Relaxed structures from a DFT study of the etch step (*O)2(*S)SiF + HCl(g) → (*O)2SiClF + *SH (HCl breaking the Si-S back bond; S in place of one of the site's O neighbours) on α-cristobalite SiO2(101) with 4.9 single silanols per nm²

They can include metastable forms, forms that only their symmetry keeps from distorting, and reference structures, such as a clean host or a free molecule. Many lattices were held, and may come from another functional. Learned potentials proposed many of the starting structures, and made any amorphous part.

A slab (1 Cl, 1 F, 16 H, 62 O, 1 S and 32 Si atoms), relaxed in r2SCAN+rVV10 with the first 40 atoms held:
113
Lattice="12.8567 0 0 -2.0524 12.6918 0 0 0 22.5" pbc="T T F"
H 7.08 2.814 6
H 3.353 5.987 6
H -0.375 9.16 6
H 8.755 12.333 6
H 1.73 0.184 6.474
H 10.859 3.357 6.474
H 7.132 6.53 6.474
H 3.405 9.703 6.474
O 5.86 1.102 7.332
O 2.133 4.275 7.332
O 11.262 7.448 7.332
O 7.535 10.621 7.332
Si 6.589 2.542 7.355
Si 2.862 5.715 7.355
Si -0.866 8.888 7.355
Si 8.264 12.061 7.355
Si 2.254 0.295 7.843
O 9.267 0.518 7.774
Si 11.383 3.467 7.843
O 5.539 3.691 7.774
Si 7.656 6.64 7.843
O 1.812 6.864 7.774
Si 3.929 9.813 7.843
O 10.941 10.037 7.774
O 0 2.816 7.898
O 9.129 5.989 7.898
O 5.402 9.162 7.898
O 1.675 12.335 7.898
Si 5.232 0.017 8.345
O 2.383 1.84 8.29
Si 1.505 3.19 8.345
O 11.512 5.013 8.29
Si 10.634 6.363 8.345
O 7.785 8.186 8.29
Si 6.907 9.536 8.345
O 4.058 11.358 8.29
O 7.806 2.577 8.414
O 4.078 5.75 8.414
O 0.351 8.923 8.414
O 9.481 12.096 8.414
Si 9.1 1.715 8.856
O 10.408 2.666 8.869
Si 5.38 4.892 8.85
O 6.68 5.851 8.863
Si 1.65 8.063 8.851
O 2.952 9.022 8.866
Si 10.779 11.237 8.851
O -0.774 12.192 8.866
O 5.214 0.643 9.835
O 1.569 3.886 9.798
O 10.683 7.042 9.806
O 6.917 10.18 9.826
O 5.227 4.288 10.34
O 1.463 7.466 10.34
O 10.565 10.66 10.344
O 8.89 1.138 10.37
O 0.26 2.174 11.216
O 9.186 5.449 11.217
Si 4.528 0.414 11.277
Si 0.95 3.634 11.259
Si 10.021 6.832 11.255
O 5.508 8.516 11.287
Si 6.279 9.934 11.284
O 1.693 11.692 11.281
O 3.557 1.651 11.634
O -0.122 4.792 11.607
O 9.037 8.059 11.6
O 5.249 11.146 11.615
Si 9.557 1.444 11.816
O 11.022 0.787 11.912
Si 5.757 4.509 11.857
Si 1.982 7.674 11.862
Si 11.1 10.855 11.861
O -0.32 10.15 12.043
O 9.706 3.031 12.064
O 7.235 3.891 12.088
O 3.448 7.037 12.07
O 5.862 6.078 12.206
O 2.108 9.246 12.211
O -1.542 12.418 12.212
Si 12.553 1.114 12.303
Si 8.77 4.332 12.314
O 5.707 0.406 12.394
O 2.115 3.705 12.376
O 11.188 6.801 12.375
Si 4.985 7.426 12.379
O 7.444 9.995 12.397
Si 1.203 10.577 12.366
Si -0.353 5.933 12.738
Si 3.404 2.809 12.77
O 4.735 3.723 12.831
O 0.932 6.909 12.833
Si 8.773 9.153 12.767
Si 4.895 12.163 12.807
O 10.034 10.163 12.861
S 8.531 0.647 13.517
O -0.183 1.761 13.791
O 9.002 4.909 13.815
O 5.113 8.018 13.877
O 1.309 11.173 13.867
H 9.919 4.902 14.132
F 4.418 11.327 14.075
H 0.662 1.631 14.242
O 3.054 2.18 14.221
O -0.737 5.235 14.161
H 5.999 8.169 14.232
O 8.424 8.431 14.178
H 2.154 11.09 14.321
H -0.257 4.438 14.412
H 8.883 7.617 14.409
H 3.803 1.902 14.767
H 6.789 1.897 14.754
Cl 5.974 1.981 15.757

A slab (1 Cl, 1 F, 16 H, 62 O, 1 S and 32 Si atoms), relaxed in r2SCAN+rVV10 with the first 40 atoms held:
113
Lattice="12.8567 0 0 -2.0524 12.6918 0 0 0 22.5" pbc="T T F"
H 7.08 2.814 6
H 3.353 5.987 6
H -0.375 9.16 6
H 8.755 12.333 6
H 1.73 0.184 6.474
H 10.859 3.357 6.474
H 7.132 6.53 6.474
H 3.405 9.703 6.474
O 5.86 1.102 7.332
O 2.133 4.275 7.332
O 11.262 7.448 7.332
O 7.535 10.621 7.332
Si 6.589 2.542 7.355
Si 2.862 5.715 7.355
Si -0.866 8.888 7.355
Si 8.264 12.061 7.355
Si 2.254 0.295 7.843
O 9.267 0.518 7.774
Si 11.383 3.467 7.843
O 5.539 3.691 7.774
Si 7.656 6.64 7.843
O 1.812 6.864 7.774
Si 3.929 9.813 7.843
O 10.941 10.037 7.774
O 0 2.816 7.898
O 9.129 5.989 7.898
O 5.402 9.162 7.898
O 1.675 12.335 7.898
Si 5.232 0.017 8.345
O 2.383 1.84 8.29
Si 1.505 3.19 8.345
O 11.512 5.013 8.29
Si 10.634 6.363 8.345
O 7.785 8.186 8.29
Si 6.907 9.536 8.345
O 4.058 11.358 8.29
O 7.806 2.577 8.414
O 4.078 5.75 8.414
O 0.351 8.923 8.414
O 9.481 12.096 8.414
Si 5.376 4.893 8.847
Si 9.105 1.72 8.85
O 10.412 2.667 8.857
O 6.678 5.848 8.862
Si 1.644 8.054 8.858
O 2.948 9.018 8.869
Si 10.77 11.241 8.858
O -0.769 12.179 8.866
O 1.605 3.903 9.782
O 10.756 7.045 9.794
O 5.234 0.562 9.876
O 6.928 10.142 9.854
O 5.193 4.285 10.334
O 1.434 7.405 10.325
O 8.932 1.185 10.373
O 10.446 10.763 10.367
O 0.335 2.107 11.138
O 8.991 5.672 11.139
Si 0.972 3.59 11.218
Si 10.043 6.896 11.217
Si 4.537 0.309 11.313
O 5.4 8.612 11.342
Si 6.326 9.943 11.34
O 1.633 11.621 11.285
O 9.221 8.227 11.536
O 3.612 1.59 11.648
O -0.188 4.655 11.551
Si 9.571 1.678 11.781
O 9.737 3.289 11.785
Si 5.703 4.545 11.849
O 5.548 11.305 11.765
Si 1.853 7.569 11.883
Si 10.975 10.937 11.886
O 10.995 0.964 12.02
O -0.476 10.185 11.963
O 7.204 3.969 12.072
O 3.37 7.086 12.113
Si 8.73 4.488 12.204
O 5.771 6.12 12.166
Si 12.556 1.205 12.322
O 2.137 3.683 12.337
O 1.725 9.098 12.308
O -1.616 12.474 12.308
O 11.154 6.674 12.367
Si 4.905 7.475 12.401
Si 1.041 10.541 12.356
O 5.65 0.214 12.509
O 7.433 9.822 12.501
Si 3.408 2.768 12.744
Si -0.426 5.748 12.721
O 4.723 3.707 12.835
O 0.89 6.671 12.828
Si 8.841 9.123 12.823
O 9.948 10.292 12.953
F 3.606 10.368 12.964
Si 4.532 11.662 12.964
H 7.479 2.051 13.238
S 8.47 1.182 13.502
O -0.097 1.982 13.747
O 9.011 5.013 13.719
O 1.117 11.245 13.828
O 5.076 7.971 13.93
H 9.925 4.92 14.038
H 0.8 1.933 14.118
O 12.02 4.983 14.099
O 2.99 2.108 14.176
H -0.538 4.064 14.184
H 8.915 7.318 14.179
O 8.663 8.25 14.173
H 5.966 8.113 14.268
H 3.385 1.259 14.406
H 1.558 10.738 14.516
Cl 4.968 11.585 14.956

A slab (1 Cl, 1 F, 16 H, 62 O, 1 S and 32 Si atoms), relaxed in r2SCAN+rVV10 with the first 40 atoms held:
113
Lattice="12.8567 0 0 -2.0524 12.6918 0 0 0 22.5" pbc="T T F"
H 7.08 2.814 6
H 3.353 5.987 6
H -0.375 9.16 6
H 8.755 12.333 6
H 1.73 0.184 6.474
H 10.859 3.357 6.474
H 7.132 6.53 6.474
H 3.405 9.703 6.474
O 5.86 1.102 7.332
O 2.133 4.275 7.332
O 11.262 7.448 7.332
O 7.535 10.621 7.332
Si 6.589 2.542 7.355
Si 2.862 5.715 7.355
Si -0.866 8.888 7.355
Si 8.264 12.061 7.355
Si 2.254 0.295 7.843
O 9.267 0.518 7.774
Si 11.383 3.467 7.843
O 5.539 3.691 7.774
Si 7.656 6.64 7.843
O 1.812 6.864 7.774
Si 3.929 9.813 7.843
O 10.941 10.037 7.774
O 0 2.816 7.898
O 9.129 5.989 7.898
O 5.402 9.162 7.898
O 1.675 12.335 7.898
Si 5.232 0.017 8.345
O 2.383 1.84 8.29
Si 1.505 3.19 8.345
O 11.512 5.013 8.29
Si 10.634 6.363 8.345
O 7.785 8.186 8.29
Si 6.907 9.536 8.345
O 4.058 11.358 8.29
O 7.806 2.577 8.414
O 4.078 5.75 8.414
O 0.351 8.923 8.414
O 9.481 12.096 8.414
Si 9.1 1.715 8.857
O 10.408 2.666 8.869
Si 5.38 4.892 8.851
O 6.679 5.851 8.863
Si 1.65 8.063 8.851
O 2.952 9.022 8.866
Si 10.779 11.237 8.851
O -0.774 12.192 8.865
O 5.213 0.644 9.834
O 1.568 3.891 9.795
O 10.683 7.04 9.807
O 6.915 10.178 9.827
O 5.225 4.289 10.342
O 1.46 7.466 10.34
O 10.564 10.663 10.345
O 8.896 1.139 10.372
O 0.259 2.173 11.206
O 9.174 5.454 11.215
Si 4.524 0.413 11.275
Si 0.945 3.636 11.253
Si 10.017 6.833 11.255
O 5.504 8.516 11.289
Si 6.277 9.933 11.285
O 1.69 11.69 11.277
O 3.552 1.649 11.632
O -0.13 4.791 11.599
O 9.037 8.064 11.598
O 5.248 11.147 11.614
Si 9.556 1.45 11.821
O 11.021 0.798 11.93
Si 5.749 4.509 11.86
Si 1.974 7.673 11.863
Si 11.096 10.86 11.862
O -0.323 10.154 12.046
O 9.7 3.039 12.063
O 7.228 3.892 12.094
O 3.442 7.038 12.071
O 5.852 6.077 12.211
O 2.101 9.245 12.214
O -1.545 12.423 12.214
Si 12.557 1.123 12.304
Si 8.763 4.338 12.315
O 5.703 0.405 12.393
O 2.11 3.709 12.369
O 11.182 6.797 12.377
Si 4.977 7.427 12.381
O 7.44 9.994 12.4
Si 1.2 10.579 12.365
Si -0.359 5.927 12.737
Si 3.394 2.807 12.766
O 4.728 3.718 12.832
O 0.924 6.905 12.831
Si 8.772 9.155 12.767
Si 4.893 12.165 12.806
O 10.029 10.168 12.862
S 8.522 0.658 13.518
O -0.161 1.782 13.786
O 8.998 4.917 13.815
O 5.104 8.022 13.878
O 1.314 11.182 13.863
H 9.915 4.909 14.131
F 4.419 11.329 14.074
H 0.699 1.674 14.217
O 3.024 2.178 14.213
O -0.737 5.218 14.155
H 5.988 8.176 14.234
O 8.426 8.43 14.179
H 2.155 11.083 14.321
H -0.284 4.398 14.378
H 8.885 7.616 14.408
H 3.76 1.873 14.761
H 6.732 1.894 14.76
Cl 5.921 1.952 15.767

A slab (1 Cl, 1 F, 16 H, 62 O, 1 S and 32 Si atoms), relaxed in r2SCAN+rVV10 with the first 40 atoms held:
113
Lattice="12.8567 0 0 -2.0524 12.6918 0 0 0 22.5" pbc="T T F"
H 7.08 2.814 6
H 3.353 5.987 6
H -0.375 9.16 6
H 8.755 12.333 6
H 1.73 0.184 6.474
H 10.859 3.357 6.474
H 7.132 6.53 6.474
H 3.405 9.703 6.474
O 5.86 1.102 7.332
O 2.133 4.275 7.332
O 11.262 7.448 7.332
O 7.535 10.621 7.332
Si 6.589 2.542 7.355
Si 2.862 5.715 7.355
Si -0.866 8.888 7.355
Si 8.264 12.061 7.355
Si 2.254 0.295 7.843
O 9.267 0.518 7.774
Si 11.383 3.467 7.843
O 5.539 3.691 7.774
Si 7.656 6.64 7.843
O 1.812 6.864 7.774
Si 3.929 9.813 7.843
O 10.941 10.037 7.774
O 0 2.816 7.898
O 9.129 5.989 7.898
O 5.402 9.162 7.898
O 1.675 12.335 7.898
Si 5.232 0.017 8.345
O 2.383 1.84 8.29
Si 1.505 3.19 8.345
O 11.512 5.013 8.29
Si 10.634 6.363 8.345
O 7.785 8.186 8.29
Si 6.907 9.536 8.345
O 4.058 11.358 8.29
O 7.806 2.577 8.414
O 4.078 5.75 8.414
O 0.351 8.923 8.414
O 9.481 12.096 8.414
Si 9.094 1.713 8.853
O 10.408 2.66 8.869
Si 5.381 4.891 8.851
O 6.68 5.851 8.864
Si 1.651 8.065 8.855
O 2.954 9.022 8.866
Si 10.778 11.238 8.853
O -0.775 12.194 8.867
O 5.247 0.652 9.826
O 1.568 3.846 9.82
O 10.696 7.044 9.804
O 6.92 10.176 9.827
O 5.223 4.29 10.342
O 8.831 1.13 10.351
O 1.465 7.497 10.357
O 10.567 10.676 10.354
O 9.244 5.393 11.188
O 1.716 11.662 11.21
Si 4.559 0.382 11.254
O 0.272 2.165 11.312
Si 0.986 3.612 11.302
Si 10.04 6.797 11.25
O 5.525 8.499 11.285
Si 6.289 9.923 11.288
O 3.559 1.602 11.603
O -0.068 4.784 11.65
O 9.026 7.998 11.603
O 5.261 11.129 11.63
O 10.994 0.707 11.757
Si 9.53 1.39 11.788
Si 5.775 4.497 11.854
Si 1.987 7.693 11.881
Si 11.086 10.841 11.878
O 7.258 3.888 12.05
O -0.312 10.174 12.044
O 9.721 2.976 12.055
O 3.452 7.052 12.074
O 5.858 6.063 12.222
Si 12.467 1.081 12.299
Si 8.801 4.289 12.292
O 2.103 9.262 12.268
Si 1.212 10.606 12.343
O -1.599 12.396 12.302
O 5.71 0.368 12.391
O 2.169 3.663 12.406
O 11.207 6.784 12.37
Si 4.993 7.421 12.385
O 7.463 9.965 12.395
Si 3.463 2.749 12.749
O 4.767 3.689 12.828
Si -0.332 5.935 12.761
Si 8.773 9.098 12.766
Si 4.911 12.15 12.829
O 0.943 6.924 12.852
O 10.044 10.096 12.863
S 8.551 0.631 13.512
O 12.469 1.769 13.777
O 9.029 4.894 13.784
O 1.321 11.327 13.8
O 5.121 8.018 13.88
H 9.94 4.879 14.114
F 4.426 11.293 14.078
H 2.964 1.134 14.21
O 3.307 2.037 14.211
O -0.719 5.253 14.19
H 6.004 8.17 14.239
O 8.427 8.372 14.178
H 2.146 11.217 14.288
H 8.808 7.505 14.351
H 12.226 1.223 14.53
H -0.208 4.486 14.469
H 4.805 1.828 15.249
Cl 5.808 1.42 15.971

A slab (1 Cl, 1 F, 16 H, 62 O, 1 S and 32 Si atoms), relaxed in r2SCAN+rVV10 with the first 40 atoms held:
113
Lattice="12.8567 0 0 -2.0524 12.6918 0 0 0 22.5" pbc="T T F"
H 7.08 2.814 6
H 3.353 5.987 6
H -0.375 9.16 6
H 8.755 12.333 6
H 1.73 0.184 6.474
H 10.859 3.357 6.474
H 7.132 6.53 6.474
H 3.405 9.703 6.474
O 5.86 1.102 7.332
O 2.133 4.275 7.332
O 11.262 7.448 7.332
O 7.535 10.621 7.332
Si 6.589 2.542 7.355
Si 2.862 5.715 7.355
Si -0.866 8.888 7.355
Si 8.264 12.061 7.355
Si 2.254 0.295 7.843
O 9.267 0.518 7.774
Si 11.383 3.467 7.843
O 5.539 3.691 7.774
Si 7.656 6.64 7.843
O 1.812 6.864 7.774
Si 3.929 9.813 7.843
O 10.941 10.037 7.774
O 0 2.816 7.898
O 9.129 5.989 7.898
O 5.402 9.162 7.898
O 1.675 12.335 7.898
Si 5.232 0.017 8.345
O 2.383 1.84 8.29
Si 1.505 3.19 8.345
O 11.512 5.013 8.29
Si 10.634 6.363 8.345
O 7.785 8.186 8.29
Si 6.907 9.536 8.345
O 4.058 11.358 8.29
O 7.806 2.577 8.414
O 4.078 5.75 8.414
O 0.351 8.923 8.414
O 9.481 12.096 8.414
Si 5.377 4.893 8.845
Si 10.776 11.237 8.849
Si 9.097 1.713 8.853
O 10.407 2.664 8.871
O 6.682 5.845 8.866
Si 1.652 8.065 8.856
O 2.954 9.024 8.864
O -0.774 12.19 8.866
O 5.258 0.643 9.832
O 1.562 3.857 9.817
O 10.696 7.019 9.817
O 6.932 10.182 9.825
O 5.184 4.284 10.327
O 10.538 10.667 10.339
O 8.861 1.13 10.36
O 1.486 7.493 10.356
O 1.741 11.651 11.233
Si 4.585 0.365 11.268
O 0.303 2.131 11.273
Si 0.984 3.596 11.299
O 9.266 5.394 11.26
Si 10.086 6.787 11.287
O 5.608 8.443 11.266
Si 6.327 9.887 11.286
O 3.588 1.579 11.633
O 9.082 7.996 11.641
O 5.258 11.055 11.647
O -0.075 4.751 11.68
O 11.03 0.713 11.791
Si 9.569 1.386 11.792
Si 5.771 4.462 11.823
Si -1.735 10.823 11.84
O 7.247 3.805 11.945
Si 2.027 7.684 11.876
O -0.292 10.112 11.928
O 3.502 7.051 12.044
O 9.707 2.962 12.108
O 5.896 6.015 12.222
O -1.525 12.381 12.241
Si 12.524 1.057 12.299
Si 8.758 4.266 12.288
O 2.123 9.247 12.279
Si 1.207 10.573 12.334
O 5.751 0.341 12.399
O 2.172 3.626 12.399
O 11.259 6.755 12.393
Si 5.045 7.387 12.37
O 7.501 9.96 12.389
Si 3.469 2.735 12.764
O 4.783 3.667 12.825
Si -0.269 5.915 12.804
O 1.01 6.893 12.846
Si 8.822 9.116 12.781
Si 4.914 12.076 12.839
O 10.092 10.113 12.864
S 8.606 0.529 13.503
O 12.437 1.656 13.802
O 8.917 4.879 13.79
O 1.303 11.195 13.823
O 5.185 7.987 13.862
H 1.035 12.107 13.979
F 4.494 11.285 14.136
O 3.23 2.007 14.203
H 6.071 8.15 14.211
O 8.464 8.426 14.208
H 0.392 1.883 14.267
O -0.439 5.295 14.288
H 8.391 4.448 14.479
H 11.608 4.802 14.456
H 8.991 7.67 14.485
H 7.435 2.01 14.632
H 3.876 2.187 14.894
Cl 6.851 2.881 15.432

A slab (1 Cl, 1 F, 16 H, 62 O, 1 S and 32 Si atoms), relaxed in r2SCAN+rVV10 with the first 40 atoms held:
113
Lattice="12.8567 0 0 -2.0524 12.6918 0 0 0 22.5" pbc="T T F"
H 7.08 2.814 6
H 3.353 5.987 6
H -0.375 9.16 6
H 8.755 12.333 6
H 1.73 0.184 6.474
H 10.859 3.357 6.474
H 7.132 6.53 6.474
H 3.405 9.703 6.474
O 5.86 1.102 7.332
O 2.133 4.275 7.332
O 11.262 7.448 7.332
O 7.535 10.621 7.332
Si 6.589 2.542 7.355
Si 2.862 5.715 7.355
Si -0.866 8.888 7.355
Si 8.264 12.061 7.355
Si 2.254 0.295 7.843
O 9.267 0.518 7.774
Si 11.383 3.467 7.843
O 5.539 3.691 7.774
Si 7.656 6.64 7.843
O 1.812 6.864 7.774
Si 3.929 9.813 7.843
O 10.941 10.037 7.774
O 0 2.816 7.898
O 9.129 5.989 7.898
O 5.402 9.162 7.898
O 1.675 12.335 7.898
Si 5.232 0.017 8.345
O 2.383 1.84 8.29
Si 1.505 3.19 8.345
O 11.512 5.013 8.29
Si 10.634 6.363 8.345
O 7.785 8.186 8.29
Si 6.907 9.536 8.345
O 4.058 11.358 8.29
O 7.806 2.577 8.414
O 4.078 5.75 8.414
O 0.351 8.923 8.414
O 9.481 12.096 8.414
Si 9.1 1.715 8.856
O 10.408 2.666 8.869
Si 5.379 4.892 8.85
O 6.68 5.851 8.863
Si 1.65 8.063 8.852
O 2.952 9.022 8.866
Si 10.779 11.237 8.851
O -0.774 12.192 8.866
O 5.214 0.644 9.835
O 1.568 3.888 9.797
O 10.684 7.04 9.807
O 6.917 10.18 9.826
O 5.224 4.287 10.341
O 1.463 7.467 10.34
O 10.564 10.661 10.343
O 8.894 1.137 10.371
O 0.258 2.175 11.215
O 9.18 5.452 11.216
Si 4.525 0.414 11.275
Si 0.948 3.636 11.258
Si 10.02 6.833 11.255
O 5.505 8.516 11.286
Si 6.277 9.934 11.283
O 1.688 11.692 11.277
O 3.555 1.652 11.632
O -0.123 4.794 11.606
O 9.038 8.063 11.597
O 5.248 11.147 11.613
Si 9.557 1.447 11.818
O 11.022 0.792 11.924
Si 5.753 4.508 11.858
Si 1.979 7.676 11.864
Si 11.098 10.857 11.86
O -0.322 10.15 12.042
O 9.703 3.035 12.062
O 7.232 3.891 12.087
O 3.445 7.039 12.074
O 5.857 6.077 12.206
O 2.106 9.249 12.211
O -1.542 12.42 12.21
Si 12.556 1.118 12.306
Si 8.766 4.335 12.313
O 5.702 0.403 12.394
O 2.114 3.707 12.374
O 11.185 6.8 12.377
Si 4.982 7.427 12.38
O 7.441 9.993 12.398
Si 1.2 10.579 12.364
Si -0.355 5.933 12.739
Si 3.4 2.808 12.769
O 4.733 3.72 12.833
O 0.928 6.912 12.833
Si 8.772 9.155 12.766
Si 4.893 12.163 12.806
O 10.031 10.166 12.86
S 8.525 0.652 13.516
O -0.17 1.766 13.793
O 8.999 4.911 13.814
O 5.115 8.02 13.877
O 1.306 11.18 13.863
H 9.914 4.9 14.133
F 4.418 11.326 14.073
H 0.685 1.648 14.23
O 3.041 2.177 14.217
O -0.735 5.231 14.161
H 6.001 8.168 14.23
O 8.423 8.432 14.177
H 2.151 11.1 14.319
H -0.26 4.428 14.404
H 8.899 7.631 14.419
H 3.782 1.875 14.76
H 6.76 1.854 14.787
Cl 5.938 1.901 15.787

A slab (1 Cl, 1 F, 16 H, 62 O, 1 S and 32 Si atoms), relaxed in r2SCAN+rVV10 with the first 40 atoms held:
113
Lattice="12.8567 0 0 -2.0524 12.6918 0 0 0 22.5" pbc="T T F"
H 7.08 2.814 6
H 3.353 5.987 6
H -0.375 9.16 6
H 8.755 12.333 6
H 1.73 0.184 6.474
H 10.859 3.357 6.474
H 7.132 6.53 6.474
H 3.405 9.703 6.474
O 5.86 1.102 7.332
O 2.133 4.275 7.332
O 11.262 7.448 7.332
O 7.535 10.621 7.332
Si 6.589 2.542 7.355
Si 2.862 5.715 7.355
Si -0.866 8.888 7.355
Si 8.264 12.061 7.355
Si 2.254 0.295 7.843
O 9.267 0.518 7.774
Si 11.383 3.467 7.843
O 5.539 3.691 7.774
Si 7.656 6.64 7.843
O 1.812 6.864 7.774
Si 3.929 9.813 7.843
O 10.941 10.037 7.774
O 0 2.816 7.898
O 9.129 5.989 7.898
O 5.402 9.162 7.898
O 1.675 12.335 7.898
Si 5.232 0.017 8.345
O 2.383 1.84 8.29
Si 1.505 3.19 8.345
O 11.512 5.013 8.29
Si 10.634 6.363 8.345
O 7.785 8.186 8.29
Si 6.907 9.536 8.345
O 4.058 11.358 8.29
O 7.806 2.577 8.414
O 4.078 5.75 8.414
O 0.351 8.923 8.414
O 9.481 12.096 8.414
Si 9.105 1.72 8.848
Si 5.376 4.893 8.847
O 10.412 2.667 8.857
O 6.678 5.848 8.861
Si 1.645 8.054 8.857
O 2.948 9.018 8.87
Si 10.771 11.24 8.858
O -0.769 12.18 8.866
O 1.603 3.902 9.783
O 10.752 7.047 9.794
O 5.239 0.566 9.875
O 6.923 10.143 9.854
O 5.195 4.287 10.335
O 1.433 7.398 10.32
O 8.931 1.18 10.37
O 10.456 10.757 10.367
O 0.32 2.116 11.141
O 8.999 5.664 11.141
Si 0.966 3.595 11.219
Si 10.04 6.897 11.217
Si 4.54 0.316 11.311
Si 6.326 9.95 11.342
O 1.642 11.626 11.283
O 5.404 8.616 11.352
O 9.208 8.222 11.538
O 3.61 1.596 11.639
O -0.186 4.67 11.55
Si 9.569 1.669 11.777
O 9.735 3.28 11.792
O 5.543 11.31 11.767
Si 5.703 4.547 11.85
Si 1.859 7.572 11.876
Si 10.985 10.937 11.886
O 10.989 0.953 12.025
O -0.463 10.192 11.971
O 7.204 3.969 12.075
O 3.374 7.079 12.105
Si 8.732 4.484 12.207
O 5.776 6.122 12.171
Si 12.551 1.204 12.323
O 2.132 3.685 12.338
O 1.753 9.107 12.28
O -1.613 12.477 12.302
O 11.153 6.686 12.368
Si 4.905 7.475 12.403
Si 1.056 10.544 12.357
O 5.649 0.231 12.512
O 7.439 9.841 12.499
Si 3.405 2.769 12.74
Si -0.424 5.763 12.721
O 4.719 3.711 12.833
O 0.89 6.688 12.828
Si 8.84 9.129 12.821
O 9.957 10.288 12.95
F 3.608 10.399 12.993
Si 4.545 11.69 12.974
H 7.477 2.06 13.231
S 8.45 1.17 13.489
O -0.103 1.978 13.749
O 9.016 5.006 13.722
O 1.123 11.22 13.842
O 5.061 7.971 13.934
H 9.932 4.92 14.037
H 0.792 1.926 14.124
O 12.022 4.998 14.099
O 2.992 2.101 14.17
H -0.529 4.082 14.191
H 8.922 7.336 14.192
O 8.649 8.262 14.174
H 5.948 8.129 14.276
H 3.372 1.241 14.382
H 1.724 10.796 14.461
Cl 4.963 11.608 14.977

A slab (1 Cl, 1 F, 16 H, 62 O, 1 S and 32 Si atoms), relaxed in r2SCAN+rVV10 with the first 40 atoms held:
113
Lattice="12.8567 0 0 -2.0524 12.6918 0 0 0 22.5" pbc="T T F"
H 7.08 2.814 6
H 3.353 5.987 6
H -0.375 9.16 6
H 8.755 12.333 6
H 1.73 0.184 6.474
H 10.859 3.357 6.474
H 7.132 6.53 6.474
H 3.405 9.703 6.474
O 5.86 1.102 7.332
O 2.133 4.275 7.332
O 11.262 7.448 7.332
O 7.535 10.621 7.332
Si 6.589 2.542 7.355
Si 2.862 5.715 7.355
Si -0.866 8.888 7.355
Si 8.264 12.061 7.355
Si 2.254 0.295 7.843
O 9.267 0.518 7.774
Si 11.383 3.467 7.843
O 5.539 3.691 7.774
Si 7.656 6.64 7.843
O 1.812 6.864 7.774
Si 3.929 9.813 7.843
O 10.941 10.037 7.774
O 0 2.816 7.898
O 9.129 5.989 7.898
O 5.402 9.162 7.898
O 1.675 12.335 7.898
Si 5.232 0.017 8.345
O 2.383 1.84 8.29
Si 1.505 3.19 8.345
O 11.512 5.013 8.29
Si 10.634 6.363 8.345
O 7.785 8.186 8.29
Si 6.907 9.536 8.345
O 4.058 11.358 8.29
O 7.806 2.577 8.414
O 4.078 5.75 8.414
O 0.351 8.923 8.414
O 9.481 12.096 8.414
Si 9.106 1.72 8.848
Si 5.37 4.891 8.844
O 10.414 2.664 8.853
O 6.678 5.841 8.863
Si 1.648 8.053 8.854
O 2.947 9.022 8.869
Si 10.771 11.242 8.856
O -0.768 12.18 8.865
O 1.606 3.917 9.776
O 10.759 7.013 9.812
O 5.251 0.558 9.881
O 6.921 10.147 9.853
O 5.136 4.276 10.318
O 1.461 7.378 10.309
O 8.952 1.191 10.378
O 10.454 10.772 10.368
O 0.342 2.152 11.151
Si 0.994 3.63 11.226
O 8.946 5.765 11.225
Si 4.547 0.309 11.314
Si 10.076 6.917 11.258
O 5.435 8.575 11.339
Si 6.327 9.925 11.336
O 1.609 11.646 11.266
O -0.142 4.707 11.585
O 9.324 8.298 11.552
O 3.636 1.596 11.651
O 9.772 3.355 11.697
Si 9.603 1.744 11.758
Si 5.712 4.502 11.812
O 5.495 11.256 11.769
O 7.209 3.889 11.904
Si 1.891 7.598 11.856
Si 10.986 10.964 11.884
O -0.482 10.178 11.976
O 11.009 1.016 12.053
O 3.397 7.088 12.12
Si 8.694 4.483 12.158
O 5.8 6.074 12.152
O 1.807 9.156 12.179
Si 12.582 1.236 12.328
O 2.177 3.704 12.327
Si 1.042 10.547 12.328
O -1.586 12.506 12.273
O 11.167 6.657 12.417
Si 4.945 7.433 12.397
O 5.633 0.163 12.533
O 7.447 9.841 12.486
Si 3.43 2.773 12.746
O 4.759 3.689 12.843
Si -0.37 5.786 12.775
O 0.899 6.781 12.828
Si 8.868 9.177 12.823
O 9.943 10.376 12.969
Si 4.529 11.632 12.995
F 3.621 10.344 13.179
S 8.375 1.408 13.448
O 8.897 4.981 13.693
O -0.067 1.978 13.768
O 1.116 11.198 13.824
O 5.15 7.93 13.923
H 9.323 0.681 14.056
H 0.839 1.961 14.121
O 2.989 2.114 14.173
H -0.477 4.086 14.202
O -0.581 5.047 14.194
H 6.053 8.009 14.249
O 8.656 8.302 14.169
H 9.136 7.473 14.274
H 3.38 1.264 14.402
H 8.939 4.304 14.376
H 1.687 10.738 14.445
Cl 5.199 11.663 14.924
